Relaxed surfaces of RuB2 (Pmmn)

Miller indices refer to the conventional cell with roughly a = 2.9 Å, b = 4.6 Å, c = 4.0 Å. A slab's termination, or an adsorbate's site, needn't be the most stable one. Unless it was free, the lattice is the bulk crystal's, which may come from another functional.

A (001) slab with H added as an adsorbate (B48HRu24), relaxed in RPBE with the first 36 atoms held:
73
Lattice="5.7823 4.6749 0 -5.7823 4.6749 0 0 0 25.3871" pbc="T T F"
Ru -2.168 3.506 6.075
Ru 0.723 3.506 6.075
Ru 3.614 3.506 6.075
Ru 0.723 8.181 6.075
B -0.723 2.037 6.776
B 2.168 2.037 6.776
B -3.614 4.975 6.776
B -0.723 4.975 6.776
B 2.168 4.975 6.776
B 5.06 4.975 6.776
B -0.723 6.712 6.776
B 2.168 6.712 6.776
B -2.168 2.567 7.933
B 0.723 2.567 7.933
B -5.06 4.445 7.933
B -2.168 4.445 7.933
B 0.723 4.445 7.933
B 3.614 4.445 7.933
B -2.168 7.242 7.933
B 0.723 7.242 7.933
Ru -0.723 1.169 8.82
Ru -3.614 5.844 8.82
Ru -0.723 5.844 8.82
Ru 2.168 5.844 8.82
Ru -2.168 3.506 10.014
Ru 0.723 3.506 10.014
Ru 3.614 3.506 10.014
Ru 0.723 8.181 10.014
B -0.723 2.093 10.894
B 2.168 2.093 10.894
B -3.614 4.919 10.894
B -0.723 4.919 10.894
B 2.168 4.919 10.894
B 5.06 4.919 10.894
B -0.723 6.768 10.894
B 2.168 6.768 10.894
B -2.166 2.578 11.99
B 0.727 2.58 11.996
B -5.063 4.429 11.986
B -2.165 4.429 11.986
B 0.724 4.426 11.997
B 3.613 4.426 11.997
B -2.173 7.255 11.996
B 0.72 7.253 11.99
Ru -0.723 1.166 12.874
Ru -3.614 5.832 12.865
Ru -0.723 5.841 12.874
Ru 2.168 5.845 12.872
Ru -2.164 3.503 14.052
Ru 0.729 3.501 14.076
Ru 3.607 3.501 14.076
Ru 0.718 8.178 14.052
B -3.614 4.901 14.916
B -0.714 2.115 14.966
B 2.168 2.078 14.996
B -0.724 4.914 14.961
B 2.168 4.912 14.955
B 5.061 4.914 14.961
B -0.731 6.789 14.966
B 2.168 6.79 14.952
B -2.166 2.659 16.106
B -5.026 4.41 16.077
B -2.202 4.41 16.077
B 0.712 4.392 16.101
B 3.625 4.392 16.101
B 0.72 7.334 16.106
B 0.738 2.663 16.154
B -2.184 7.338 16.154
Ru -0.718 1.186 16.825
Ru -0.728 5.86 16.825
Ru 2.168 5.858 16.808
Ru -3.614 5.849 16.884
H 2.168 2.037 18.317

A (001) slab with H added as an adsorbate (B48HRu24), relaxed in RPBE with the first 36 atoms held:
73
Lattice="5.7823 4.6749 0 -5.7823 4.6749 0 0 0 25.3871" pbc="T T F"
Ru -2.168 3.506 6.075
Ru 0.723 3.506 6.075
Ru 3.614 3.506 6.075
Ru 0.723 8.181 6.075
B -0.723 2.037 6.776
B 2.168 2.037 6.776
B -3.614 4.975 6.776
B -0.723 4.975 6.776
B 2.168 4.975 6.776
B 5.06 4.975 6.776
B -0.723 6.712 6.776
B 2.168 6.712 6.776
B -2.168 2.567 7.933
B 0.723 2.567 7.933
B -5.06 4.445 7.933
B -2.168 4.445 7.933
B 0.723 4.445 7.933
B 3.614 4.445 7.933
B -2.168 7.242 7.933
B 0.723 7.242 7.933
Ru -0.723 1.169 8.82
Ru -3.614 5.844 8.82
Ru -0.723 5.844 8.82
Ru 2.168 5.844 8.82
Ru -2.168 3.506 10.014
Ru 0.723 3.506 10.014
Ru 3.614 3.506 10.014
Ru 0.723 8.181 10.014
B -0.723 2.093 10.894
B 2.168 2.093 10.894
B -3.614 4.919 10.894
B -0.723 4.919 10.894
B 2.168 4.919 10.894
B 5.06 4.919 10.894
B -0.723 6.768 10.894
B 2.168 6.768 10.894
B -2.169 2.582 11.993
B 0.723 2.581 11.993
B -5.06 4.431 11.993
B -2.168 4.43 11.993
B 0.723 4.425 11.992
B 3.613 4.43 11.993
B -2.168 7.257 11.993
B 0.723 7.262 11.992
Ru -0.724 1.169 12.874
Ru -3.613 5.844 12.874
Ru -0.72 5.844 12.863
Ru 2.165 5.844 12.863
Ru -2.168 3.506 14.071
Ru 0.723 3.508 14.067
Ru 3.614 3.506 14.071
Ru 0.723 8.18 14.067
B -0.725 2.106 14.96
B 2.17 2.107 14.96
B -3.612 4.906 14.96
B -0.729 4.92 14.955
B 2.174 4.92 14.955
B 5.058 4.906 14.96
B -0.729 6.767 14.955
B 2.174 6.767 14.955
B -2.189 2.619 16.109
B 0.723 2.631 16.1
B -5.06 4.381 16.1
B -2.148 4.393 16.109
B 0.723 4.361 16.088
B 3.593 4.393 16.108
B -2.148 7.295 16.109
B 0.723 7.327 16.089
Ru -0.721 1.169 16.82
Ru -3.616 5.844 16.82
Ru -0.646 5.843 16.852
Ru 2.091 5.843 16.852
H 0.723 5.848 18.17

A (001) slab with N added as an adsorbate (B48NRu24), relaxed in RPBE with the first 36 atoms held:
73
Lattice="5.7823 4.6749 0 -5.7823 4.6749 0 0 0 25.3871" pbc="T T F"
Ru -2.168 3.506 6.075
Ru 0.723 3.506 6.075
Ru 3.614 3.506 6.075
Ru 0.723 8.181 6.075
B -0.723 2.037 6.776
B 2.168 2.037 6.776
B -3.614 4.975 6.776
B -0.723 4.975 6.776
B 2.168 4.975 6.776
B 5.06 4.975 6.776
B -0.723 6.712 6.776
B 2.168 6.712 6.776
B -2.168 2.567 7.933
B 0.723 2.567 7.933
B -5.06 4.445 7.933
B -2.168 4.445 7.933
B 0.723 4.445 7.933
B 3.614 4.445 7.933
B -2.168 7.242 7.933
B 0.723 7.242 7.933
Ru -0.723 1.169 8.82
Ru -3.614 5.844 8.82
Ru -0.723 5.844 8.82
Ru 2.168 5.844 8.82
Ru -2.168 3.506 10.014
Ru 0.723 3.506 10.014
Ru 3.614 3.506 10.014
Ru 0.723 8.181 10.014
B -0.723 2.093 10.894
B 2.168 2.093 10.894
B -3.614 4.919 10.894
B -0.723 4.919 10.894
B 2.168 4.919 10.894
B 5.06 4.919 10.894
B -0.723 6.768 10.894
B 2.168 6.768 10.894
B -2.17 2.583 11.991
B 0.723 2.581 11.989
B -5.06 4.431 11.995
B -2.17 4.428 11.991
B 0.723 4.431 11.989
B 3.615 4.428 11.991
B -2.167 7.258 11.991
B 0.723 7.257 11.994
Ru -0.724 1.17 12.872
Ru -3.612 5.845 12.872
Ru -0.723 5.843 12.872
Ru 2.169 5.843 12.872
Ru -2.163 3.506 14.067
Ru 0.723 3.506 14.058
Ru 3.608 3.506 14.067
Ru 0.723 8.178 14.085
B -0.722 2.104 14.948
B 2.168 2.104 14.948
B -0.722 4.907 14.947
B 2.168 4.907 14.947
B -3.592 4.91 14.955
B 5.038 4.91 14.955
B -0.742 6.777 14.959
B 2.188 6.777 14.959
B -2.134 2.64 16.118
B 0.723 2.638 16.095
B -5.06 4.424 16.101
B -2.137 4.37 16.116
B 0.723 4.374 16.093
B 3.583 4.37 16.116
B -2.203 7.315 16.118
B 0.723 7.264 16.112
Ru -0.729 1.175 16.819
Ru -3.608 5.85 16.819
Ru -0.73 5.831 16.821
Ru 2.176 5.831 16.821
N 0.723 8.191 17.263
